Relaxed surfaces of CuZn2AlS4 (I-4)

Miller indices refer to the conventional cell with roughly a = 5.4 Å, c = 10.7 Å. A slab's termination, or an adsorbate's site, needn't be the most stable one. Unless it was free, the lattice is the bulk crystal's, which may come from another functional.

A (102) slab (6 Al, 6 Cu, 24 S and 12 Zn atoms), relaxed in r2SCAN with the first 16 atoms held:
48
Lattice="5.3316 0 0 0 15.0814 0 0 0 23.63" pbc="T T F"
S 1.353 5.684 10.84
Zn 0 0.001 10.878
S 1.378 1.878 10.897
Zn 0 3.772 10.878
Cu 0 7.542 10.878
S 1.288 9.447 10.869
Al 0 11.312 10.878
S 1.313 13.16 10.905
S 4.019 11.34 12.726
S 3.953 0.021 12.754
Al 2.666 1.887 12.763
S 3.979 3.735 12.79
Zn 2.666 5.657 12.763
S 4.044 7.533 12.782
Zn 2.666 9.428 12.763
Cu 2.666 13.198 12.763
S 1.33 1.877 6.856
S 1.398 9.455 6.903
S 1.41 13.274 6.982
S 1.436 5.657 7.104
Al 0.423 0.029 7.595
Zn 0.321 3.748 7.567
Zn 0.333 7.643 7.582
Cu 0.436 11.337 7.558
Cu 2.494 1.857 8.845
Zn 2.561 9.487 8.855
Zn 2.657 13.139 8.924
S 3.994 0.061 8.96
S 3.901 3.741 9.004
Al 2.677 5.669 8.982
S 4.053 11.303 9.014
S 3.926 7.536 9.05
S 1.324 1.972 14.59
S 1.263 5.637 14.635
S 1.278 13.176 14.607
Zn 0.02 0.061 14.658
Al 5.318 7.532 14.703
S 1.316 9.378 14.666
Zn 5.262 11.207 14.721
Cu 5.133 3.809 14.822
Cu 3.072 9.412 16.046
Al 3.016 13.189 15.952
Zn 3.027 1.998 16.107
Zn 3.049 5.618 16.108
S 4.146 7.544 16.585
S 3.975 11.371 16.637
S 4.013 15.051 16.586
S 4.075 3.773 16.843

A (100) slab (4 Al, 4 Cu, 16 S and 8 Zn atoms), relaxed in r2SCAN:
32
Lattice="5.3316 0 0 0 10.6651 0 0 0 24.894" pbc="T T F"
S 1.456 9.067 6.758
S 4.025 1.472 6.932
Zn 2.648 10.584 7.804
Zn 0.244 8.603 8.451
Al 4.965 2.092 8.704
Cu 2.685 5.314 9.248
S 1.434 1.302 9.685
S 3.894 9.39 9.739
S 4.152 3.897 9.817
S 1.259 6.783 9.801
Cu 5.315 0.06 10.94
Al 2.704 8.022 11.069
Zn 2.594 2.669 11.17
Zn 0.048 5.361 11.206
S 1.329 9.353 12.318
S 4.073 1.347 12.449
S 3.924 6.68 12.445
S 1.337 4.02 12.576
Zn 2.618 0.029 13.688
Zn 0.072 8.001 13.724
Al 5.293 2.69 13.825
Cu 2.683 5.393 13.954
S 1.407 1.45 15.093
S 3.846 9.229 15.077
S 4.104 4.057 15.155
S 1.231 6.635 15.209
Cu 5.313 10.647 15.646
Al 3.033 7.424 16.19
Zn 2.422 3.27 16.443
Zn 0.018 5.251 17.09
S 3.973 6.804 17.962
S 1.21 3.735 18.136

A (110) slab (3 Al, 3 Cu, 12 S and 6 Zn atoms), relaxed in r2SCAN with the first 8 atoms held:
24
Lattice="6.5306 0 0 -2.1779 6.1568 0 0 0 23.6292" pbc="T T F"
S 4.369 3.858 10.84
Cu 0 0 10.886
S 2.172 0.751 10.932
Zn 2.176 3.078 10.886
Al 3.265 0 12.771
S 5.409 0.736 12.753
Zn -1.089 3.078 12.771
S 1.108 3.89 12.789
S 2.232 0.778 6.911
S 4.376 3.792 7.121
Zn -1.829 5.977 7.536
Cu 2.427 2.835 7.667
Zn 3.239 0.054 8.783
Al 5.421 3.074 8.912
S 5.439 0.811 9.05
S 1.018 3.866 9.058
S 2.194 0.813 14.638
Zn -2.163 6.126 14.624
Cu 1.946 3.151 14.806
S 4.302 3.799 14.753
Al -0.651 2.895 16.008
Zn 1.404 5.956 16.105
S 5.578 0.793 16.66
S 1.129 3.842 16.866

A (103) slab (4 Al, 4 Cu, 16 S and 8 Zn atoms), relaxed in r2SCAN with the first 12 atoms held:
32
Lattice="5.3316 0 0 -2.6658 9.6123 0 0 0 25.6065" pbc="T T F"
S 1.313 1.068 10.791
Zn 0 2.958 11.142
S 1.378 4.794 11.529
Zn 0 6.655 11.881
S 1.353 8.538 12.22
Cu 2.666 0.74 12.621
S 3.953 2.61 12.986
Al 2.666 4.437 13.36
S -1.353 6.244 13.749
Zn 2.666 8.135 14.1
S 1.378 0.358 14.487
Zn 0 2.219 14.839
S 1.36 1.879 6.995
S 1.32 5.559 7.599
Al 0.442 3.571 7.902
S 1.428 9.201 8.523
Zn 0.299 7.254 8.616
Zn 2.664 1.413 8.768
S 4.007 3.374 9.285
Cu 2.545 5.171 9.499
S -1.441 7.009 10.067
Al 2.651 8.917 10.361
S 1.299 4.16 15.185
Cu -0.209 5.936 15.746
S 1.283 7.777 15.971
Al 2.642 0.006 16.348
S 3.878 1.909 16.681
Zn 2.959 4.057 16.698
Zn 3.074 7.457 17.394
Cu 0.099 0.954 17.758
S -1.205 5.535 17.784
S -1.054 9.198 18.307

A (110) slab (6 Al, 6 Cu, 24 S and 12 Zn atoms), relaxed in r2SCAN:
48
Lattice="7.5401 0 0 0 10.6651 0 0 0 25.5425" pbc="T T F"
S 1.911 9.298 6.862
S 5.539 9.279 7.079
Zn 7.534 10.13 7.43
Cu 3.675 10.333 7.623
S 7.472 1.523 8.749
Zn 1.94 7.906 8.679
S 3.671 1.447 8.931
S 3.806 6.596 8.904
S 7.478 6.674 8.89
Al 5.583 7.929 8.865
Zn 5.583 2.512 9.557
Al 1.77 2.333 9.664
Cu 0.072 0.209 10.725
S 5.743 9.405 10.723
Zn 7.523 5.505 10.816
S 1.864 9.4 10.789
S 1.889 4.099 10.947
Cu 3.758 5.523 10.87
Zn 3.812 10.631 10.9
S 5.616 4.143 11.078
Al 1.871 8.121 12.64
Zn 5.668 8.114 12.618
S 7.49 1.428 12.725
S 3.827 1.446 12.755
S 0.05 6.76 12.818
S 3.713 6.779 12.787
Zn 1.872 2.781 12.924
Al 5.669 2.788 12.903
S 1.924 9.475 14.465
Zn 3.728 5.299 14.642
S 5.651 9.432 14.595
Zn 0.017 0.173 14.727
Cu 3.782 0.19 14.672
S 1.797 4.073 14.82
S 5.676 4.068 14.753
Cu 7.468 5.542 14.817
Al 5.77 7.665 15.879
Zn 1.958 7.845 15.985
S 3.735 1.264 16.638
S 3.869 6.78 16.611
S 0.062 1.342 16.652
Al 1.957 2.596 16.678
S 0.068 6.856 16.793
Zn 5.6 2.573 16.864
Cu 3.865 5 17.92
Zn 0.006 4.798 18.113
S 2.001 3.947 18.463
S 5.63 3.965 18.68
